Relaxed crystal structures

K5NiGe2O8 (Cc), relaxed in r2SCAN+U:
{"group": "Cc", "cell": {"a": 11.574, "b": 19.018, "c": 5.297, "beta": 90.62}, "sites": [["K", "4a", 0, 0.0526, 0], ["K", "4a", 0.0238, 0.3719, 0.9908], ["K", "4a", 0.2746, 0.3238, 0.4851], ["K", "4a", 0.3744, 0.0526, 0.9884], ["K", "4a", 0.4439, 0.3017, 0.9937], ["Ni", "4a", 0.193, 0.4992, 0.5238], ["Ge", "4a", 0.1475, 0.218, 0.0288], ["Ge", "4a", 0.1939, 0.1203, 0.5306], ["O", "4a", 0.0633, 0.0785, 0.498], ["O", "4a", 0.0855, 0.4922, 0.2796], ["O", "4a", 0.183, 0.2028, 0.3595], ["O", "4a", 0.2134, 0.1475, 0.8595], ["O", "4a", 0.2137, 0.2977, 0.966], ["O", "4a", 0.2977, 0.4904, 0.2663], ["O", "4a", 0.3207, 0.0774, 0.4672], ["O", "4a", 0.498, 0.2828, 0.4933]]}

Cs4K3NiO2(O2)3 (P-1), relaxed in r2SCAN+U:
{"group": "P-1", "cell": {"a": 12.2, "b": 11.669, "c": 5.486, "alpha": 90.28, "beta": 88.46, "gamma": 116.32}, "sites": [["Ni", "2i", -0.0034, -0.0006, 0.2502], ["K", "2i", 0.2922, 0.0772, 0.7531], ["K", "2i", 0.8766, 0.1675, 0.7289], ["K", "2i", 0.7917, 0.7399, 0.7134], ["Cs", "2i", 0.4524, 0.0769, 0.2477], ["Cs", "2i", 0.912, 0.3858, 0.2501], ["Cs", "2i", 0.6374, 0.5478, 0.2425], ["Cs", "2i", 0.6398, 0.3113, 0.7397], ["O", "2i", 0.1074, 0.0302, 0.0089], ["O", "2i", 0.108, 0.0283, 0.4953], ["O", "2i", 0.4365, 0.3024, 0.4003], ["O", "2i", 0.4336, 0.304, 0.1269], ["O", "2i", 0.6999, 0.14, 0.382], ["O", "2i", 0.7027, 0.1413, 0.1081], ["O", "2i", 0.829, 0.5336, 0.5783], ["O", "2i", 0.913, 0.6358, 0.4167]]}

K5NiSi2O8 (Cc), relaxed in r2SCAN+U:
{"group": "Cc", "cell": {"a": 11.553, "b": 18.416, "c": 5.171, "beta": 90.07}, "sites": [["K", "4a", 0, 0.0556, 0], ["K", "4a", 0.0072, 0.376, 0.9887], ["K", "4a", 0.2572, 0.3256, 0.4788], ["K", "4a", 0.3406, 0.0569, 0.9818], ["K", "4a", 0.4304, 0.2986, 0.9901], ["Ni", "4a", 0.179, 0.4995, 0.6449], ["Si", "4a", 0.1349, 0.2218, 0.015], ["Si", "4a", 0.1795, 0.1248, 0.5163], ["O", "4a", 0.0599, 0.0818, 0.4978], ["O", "4a", 0.0724, 0.4781, 0.4041], ["O", "4a", 0.1739, 0.1961, 0.3143], ["O", "4a", 0.1923, 0.1609, 0.8145], ["O", "4a", 0.196, 0.2992, 0.9697], ["O", "4a", 0.283, 0.4795, 0.3841], ["O", "4a", 0.2963, 0.08, 0.4705], ["O", "4a", 0.4955, 0.2786, 0.4925]]}

K8Ni2Mo3O16 (C2), relaxed in r2SCAN+U:
{"group": "C2", "cell": {"a": 20.816, "b": 10.162, "c": 5.305, "beta": 91.54}, "sites": [["K", "4c", 0.0773, 0, 0.6726], ["K", "4c", 0.1229, 0.4531, 0.7463], ["K", "4c", 0.1617, 0.7636, 0.2557], ["K", "4c", 0.1675, 0.2167, 0.2728], ["Ni", "4c", 0.0009, 0.2567, 0.249], ["Mo", "2a", 0, 0.7688, 0], ["Mo", "4c", 0.2387, 0.9951, 0.8499], ["O", "4c", 0.0397, 0.8744, 0.2242], ["O", "4c", 0.0587, 0.2513, 0.5172], ["O", "4c", 0.059, 0.2544, 0.0114], ["O", "4c", 0.0602, 0.6738, 0.8611], ["O", "4c", 0.1801, 0.4871, 0.2425], ["O", "4c", 0.1926, 0.8605, 0.733], ["O", "4c", 0.2035, 0.1469, 0.758], ["O", "4c", 0.2375, 0.9876, 0.1825]]}

K8Ni2Mo3O16 (C2), relaxed in r2SCAN:
{"group": "C2", "cell": {"a": 20.701, "b": 10.216, "c": 5.288, "beta": 92.44}, "sites": [["K", "4c", 0.078, 0, 0.6714], ["K", "4c", 0.1198, 0.4551, 0.7345], ["K", "4c", 0.1629, 0.763, 0.2533], ["K", "4c", 0.1687, 0.2146, 0.2693], ["Ni", "4c", 0.0008, 0.2528, 0.249], ["Mo", "2a", 0, 0.7709, 0], ["Mo", "4c", 0.2405, 0.9925, 0.8528], ["O", "4c", 0.0407, 0.8756, 0.2255], ["O", "4c", 0.0588, 0.2486, 0.5044], ["O", "4c", 0.0586, 0.2512, -0.001], ["O", "4c", 0.0601, 0.6763, 0.8612], ["O", "4c", 0.178, 0.4857, 0.2365], ["O", "4c", 0.1946, 0.8574, 0.735], ["O", "4c", 0.2042, 0.1425, 0.7572], ["O", "4c", 0.2396, 0.986, 0.1865]]}

K8Ni2W3O16 (C2), relaxed in r2SCAN+U:
{"group": "C2", "cell": {"a": 21.08, "b": 10.079, "c": 5.314, "beta": 92.66}, "sites": [["K", "4c", 0.0761, 0, 0.6679], ["K", "4c", 0.1236, 0.4513, 0.7385], ["K", "4c", 0.1612, 0.763, 0.2557], ["K", "4c", 0.1654, 0.2168, 0.2703], ["Ni", "4c", 0.0008, 0.2565, 0.2489], ["W", "2a", 0, 0.7646, 0], ["W", "4c", 0.2372, 0.9961, 0.8507], ["O", "4c", 0.0393, 0.8717, 0.2284], ["O", "4c", 0.0582, 0.2515, 0.5037], ["O", "4c", 0.0581, 0.2528, -0.0019], ["O", "4c", 0.06, 0.6683, 0.8649], ["O", "4c", 0.1821, 0.4856, 0.2369], ["O", "4c", 0.1899, 0.8614, 0.7307], ["O", "4c", 0.203, 0.1511, 0.7568], ["O", "4c", 0.2361, 0.9887, 0.1849]]}

K5NiGe2O8 (P-1), relaxed in r2SCAN+U:
{"group": "P-1", "cell": {"a": 11.567, "b": 11.667, "c": 5.342, "alpha": 89.44, "beta": 91.35, "gamma": 54.95}, "sites": [["Ni", "2i", -0.0005, 0.0011, 0.2502], ["K", "2i", 0.2306, 0.6191, 0.7561], ["K", "2i", 0.12, 0.3991, 0.2692], ["K", "2i", 0.6537, 0.3053, 0.7539], ["K", "2i", 0.3912, 0.0167, 0.2481], ["K", "2i", 0.0275, 0.2562, 0.7531], ["Ge", "2i", 0.4113, 0.3647, 0.2844], ["Ge", "2i", 0.3128, 0.2788, 0.7838], ["O", "2i", 0.2507, 0.5273, 0.264], ["O", "2i", 0.1411, 0.4278, 0.7687], ["O", "2i", 0.5605, 0.3565, 0.2327], ["O", "2i", 0.32, 0.1308, 0.7108], ["O", "2i", 0.3911, 0.2456, 0.0968], ["O", "2i", 0.4342, 0.2899, 0.5998], ["O", "2i", 0.9458, 0.1264, 0.0029], ["O", "2i", 0.946, 0.1259, 0.5041]]}

K8Ni2Mo3O16 (P1), relaxed in r2SCAN+U:
{"group": "P1", "cell": {"a": 11.676, "b": 11.712, "c": 5.431, "alpha": 93.63, "beta": 75.75, "gamma": 127.83}, "sites": [["Ni", "1a", 0, 0, 0.25], ["Ni", "1a", 0.0156, 0.0093, 0.7414], ["K", "1a", 0.1956, 0.3951, 0.134], ["K", "1a", 0.4945, 0.7612, 0.5116], ["K", "1a", -0.0101, 0.6889, 0.1985], ["K", "1a", 0.7577, 0.6509, 0.8267], ["K", "1a", 0.3291, 0.159, 1.0398], ["K", "1a", 0.8592, 0.1582, 0.8628], ["K", "1a", 0.6779, 0.2724, 0.4497], ["K", "1a", 0.2086, 0.8965, 0.619], ["Mo", "1a", 0.4824, -0.0183, 1.0796], ["Mo", "1a", 1.0435, 0.5109, 0.6468], ["Mo", "1a", 0.4928, 0.4218, 0.4402], ["O", "1a", 0.0328, 0.1204, 0.0098], ["O", "1a", 0.0218, 0.1151, 0.5107], ["O", "1a", 0.9941, 0.8928, 0.9776], ["O", "1a", 0.9967, 0.8941, 0.4787], ["O", "1a", 0.4861, -0.018, 0.4035], ["O", "1a", 0.6013, 0.1675, 0.9554], ["O", "1a", 0.2971, 0.9038, 1.0648], ["O", "1a", 0.5581, 0.896, 0.9233], ["O", "1a", 1.0382, 0.4587, -0.0514], ["O", "1a", -0.0295, 0.61, 0.688], ["O", "1a", 0.9332, 0.3507, 0.5056], ["O", "1a", 0.2289, 0.6203, 0.4487], ["O", "1a", 0.4662, 0.4322, 0.1385], ["O", "1a", 0.4304, 0.5039, 0.6528], ["O", "1a", 0.4011, 0.2357, 0.5395], ["O", "1a", 0.6886, 0.5178, 0.3986]]}

K8Ni2Mo3O16 (P1), relaxed in r2SCAN+U:
{"group": "P1", "cell": {"a": 11.084, "b": 12.017, "c": 5.45, "alpha": 92.04, "beta": 74.79, "gamma": 126.53}, "sites": [["Ni", "1a", 0, 0, 0.25], ["Ni", "1a", 0.0076, 0.0096, 0.7466], ["K", "1a", 0.4366, 0.7071, 0.0338], ["K", "1a", 0.672, 0.9674, 0.3936], ["K", "1a", 0.183, 0.8455, 0.1637], ["K", "1a", 0.8245, 0.6897, 0.8013], ["K", "1a", 0.3234, 0.2769, 0.0824], ["K", "1a", 0.0501, 0.2953, 0.7572], ["K", "1a", 0.862, 0.4399, 0.3112], ["K", "1a", 0.3476, 0.0713, 0.5659], ["Mo", "1a", 0.6218, 0.1496, 0.8739], ["Mo", "1a", 0.1774, 0.6518, 0.6282], ["Mo", "1a", 0.5343, 0.5401, 0.4287], ["O", "1a", 0.9453, 0.0635, 0.0281], ["O", "1a", 0.9564, 0.0735, 0.5154], ["O", "1a", 0.0661, 0.947, 0.9658], ["O", "1a", 0.0634, 0.9462, 0.4744], ["O", "1a", 0.3426, 0.8265, 0.488], ["O", "1a", 0.7966, 0.2952, 0.9253], ["O", "1a", 0.45, 0.1352, 0.0464], ["O", "1a", 0.5936, 0.9924, 0.9439], ["O", "1a", 0.1573, 0.6243, 0.959], ["O", "1a", 0.0121, 0.6325, 0.5941], ["O", "1a", 0.6408, 0.1711, 0.5431], ["O", "1a", 0.1972, 0.5327, 0.4607], ["O", "1a", 0.5265, 0.5456, 0.1083], ["O", "1a", 0.5443, 0.6816, 0.5562], ["O", "1a", 0.3661, 0.3714, 0.6022], ["O", "1a", 0.708, 0.5604, 0.4111]]}

K8Ni2Mo3O16 (P-1), relaxed in r2SCAN+U:
{"group": "P-1", "cell": {"a": 8.079, "b": 23.093, "c": 5.574, "alpha": 88.56, "beta": 89.95, "gamma": 98.04}, "sites": [["Ni", "2i", 0.0113, 0.0007, 0.2497], ["Ni", "2i", 0.486, -0.0004, 0.2501], ["K", "2i", 0.308, 0.1077, 0.7657], ["K", "2i", 0.7786, 0.0929, 0.2629], ["K", "2i", 0.543, 0.2056, 0.2687], ["K", "2i", 0.2796, 0.3009, 0.7416], ["K", "2i", 0.9299, 0.1508, 0.7562], ["K", "2i", 0.9405, 0.3723, 0.2788], ["K", "2i", 0.46, 0.3842, 0.2527], ["K", "2i", 0.7152, 0.4359, 0.7369], ["Mo", "2i", 0.1196, 0.2279, 0.2497], ["Mo", "2i", 0.7282, 0.2801, 0.7619], ["Mo", "2i", 0.2236, 0.4578, 0.8214], ["O", "2i", 0.0046, 0.0522, 0.0011], ["O", "2i", 0.0142, 0.0524, 0.5083], ["O", "2i", 0.5254, 0.0521, 0.0054], ["O", "2i", 0.5119, 0.0523, 0.5038], ["O", "2i", 0.8996, 0.2045, 0.2525], ["O", "2i", 0.1809, 0.3051, 0.238], ["O", "2i", 0.2163, 0.2004, 0.5018], ["O", "2i", 0.2136, 0.1999, 1.0023], ["O", "2i", 0.9463, 0.2832, 0.7289], ["O", "2i", 0.6331, 0.206, 0.776], ["O", "2i", 0.6418, 0.3163, 0.518], ["O", "2i", 0.673, 0.3175, 0.0172], ["O", "2i", 0.3847, 0.4182, 0.7244], ["O", "2i", 0.267, 0.5337, 0.7426], ["O", "2i", 0.0298, 0.4252, 0.7124], ["O", "2i", 0.219, 0.4523, 0.1376]]}

K8Ni2Mo3O16 (P1), relaxed in r2SCAN+U:
{"group": "P1", "cell": {"a": 5.411, "b": 10.081, "c": 11.163, "alpha": 106.06, "beta": 101.9, "gamma": 100.94}, "sites": [["K", "1a", 0, 0, 0], ["K", "1a", 0.0182, 0.2819, 0.8073], ["K", "1a", 0.1726, 0.7487, 0.7222], ["K", "1a", 0.3136, 0.0867, 0.4658], ["K", "1a", 0.3492, 0.4634, 0.3061], ["K", "1a", 0.7077, 0.5949, 0.9083], ["K", "1a", 0.7906, 0.1523, 0.2965], ["K", "1a", 0.9358, 0.7143, 0.3084], ["Ni", "1a", 0.0035, 0.4165, 0.5816], ["Ni", "1a", 0.5077, 0.4199, 0.5862], ["Mo", "1a", 0.3928, 0.8101, 0.1303], ["Mo", "1a", 0.5679, 0.2852, 0.0465], ["Mo", "1a", 0.6947, 0.8787, 0.5688], ["O", "1a", 0.1765, 0.3394, 0.4723], ["O", "1a", 0.1959, 0.7596, 0.9687], ["O", "1a", 0.2388, 0.2786, 0.0481], ["O", "1a", 0.3222, 0.6724, 0.1971], ["O", "1a", 0.3268, 0.9661, 0.2232], ["O", "1a", 0.3364, 0.5035, 0.693], ["O", "1a", 0.3565, 0.8653, 0.5497], ["O", "1a", 0.6108, 0.1143, 0.0401], ["O", "1a", 0.6134, 0.3274, 0.9071], ["O", "1a", 0.6643, 0.3301, 0.4761], ["O", "1a", 0.7273, 0.841, 0.1318], ["O", "1a", 0.7374, 0.7066, 0.5039], ["O", "1a", 0.772, 0.4157, 0.1933], ["O", "1a", 0.8088, 0.992, 0.4836], ["O", "1a", 0.8428, 0.4898, 0.6972], ["O", "1a", 0.8688, 0.9514, 0.7359]]}

K8Ni2Mo3O16 (P1), relaxed in r2SCAN+U:
{"group": "P1", "cell": {"a": 5.461, "b": 10.138, "c": 10.898, "alpha": 103.23, "beta": 100.79, "gamma": 101.5}, "sites": [["K", "1a", 0, 0, 0], ["K", "1a", 0.1092, 0.4257, 0.9251], ["K", "1a", 0.1259, 0.6944, 0.71], ["K", "1a", 0.278, 0.0358, 0.4833], ["K", "1a", 0.3128, 0.4317, 0.3413], ["K", "1a", 0.6781, 0.6348, 0.8889], ["K", "1a", 0.7623, 0.1224, 0.3167], ["K", "1a", 0.9027, 0.6732, 0.2991], ["Ni", "1a", 0.9645, 0.3645, 0.6078], ["Ni", "1a", 0.4689, 0.3685, 0.6125], ["Mo", "1a", 0.3836, 0.787, 0.134], ["Mo", "1a", 0.5841, 0.2995, 0.0901], ["Mo", "1a", 0.637, 0.807, 0.5655], ["O", "1a", 0.142, 0.28, 0.5057], ["O", "1a", 0.2009, 0.7343, 0.9694], ["O", "1a", 0.2537, 0.2769, 0.0909], ["O", "1a", 0.3243, 0.6428, 0.1996], ["O", "1a", 0.3008, 0.9324, 0.2251], ["O", "1a", 0.2928, 0.4616, 0.7098], ["O", "1a", 0.2994, 0.7888, 0.528], ["O", "1a", 0.6342, 0.1309, 0.0389], ["O", "1a", 0.6544, 0.4104, 0.9901], ["O", "1a", 0.6304, 0.273, 0.5111], ["O", "1a", 0.7141, 0.8307, 0.1354], ["O", "1a", 0.6997, 0.6469, 0.4951], ["O", "1a", 0.7686, 0.3824, 0.2515], ["O", "1a", 0.78, 0.9368, 0.4978], ["O", "1a", 0.8016, 0.4547, 0.713], ["O", "1a", 0.7573, 0.8447, 0.737]]}
